Relaxed surfaces of WMoS8 (P1)

Miller indices refer to the conventional cell with roughly a = 5.5 Å, b = 6.3 Å, c = 13.8 Å, alpha = 91.0°, beta = 93.0°, gamma = 90.0°. A slab's termination, or an adsorbate's site, needn't be the most stable one. Unless it was free, the lattice is the bulk crystal's, which may come from another functional.

A (001) slab (2 Mo, 16 S and 2 W atoms), relaxed in r2SCAN+D4 with the first 8 atoms held:
20
Lattice="5.4973 0 0 -0.0196 6.3464 0 0 0 25.2142" pbc="T T F"
S 4.364 5.469 10.124
S 2.044 1.603 10.789
S 1.998 3.546 11.445
S 3.932 4.217 11.692
S 3.449 0.012 14.723
S 0.702 1.591 14.727
S 3.441 3.174 14.735
S 0.696 4.767 14.724
S 4.112 3.599 7.346
S 3.748 1.641 7.887
S 1.886 1.537 8.738
S 5.409 4.413 8.708
W 1.629 0.008 16.284
Mo 4.36 1.592 16.288
W 1.616 3.18 16.283
Mo 4.349 4.769 16.281
S 3.451 0.005 17.844
S 0.705 1.593 17.841
S 3.44 3.181 17.843
S 0.692 4.766 17.838

A (001) slab (2 Mo, 16 S and 2 W atoms), relaxed in r2SCAN+D4 with the first 8 atoms held:
20
Lattice="5.4973 0 0 -0.0196 6.3464 0 0 0 25.1038" pbc="T T F"
S 2.539 0.089 10.489
S 5.282 1.673 10.492
S 2.528 3.261 10.485
S 5.274 4.861 10.484
S 4.08 3.608 13.412
S 3.719 1.641 13.918
S 1.864 1.531 14.781
S 5.406 4.402 14.756
S 2.545 0.09 7.374
S 5.277 1.68 7.371
S 2.531 3.263 7.378
S 5.268 4.851 7.371
Mo 0.701 0.094 8.925
W 3.457 1.676 8.934
Mo 0.687 3.266 8.932
W 3.447 4.852 8.933
S 4.364 5.446 16.182
S 2.059 1.58 16.828
S 2.017 3.511 17.527
S 3.946 4.189 17.752
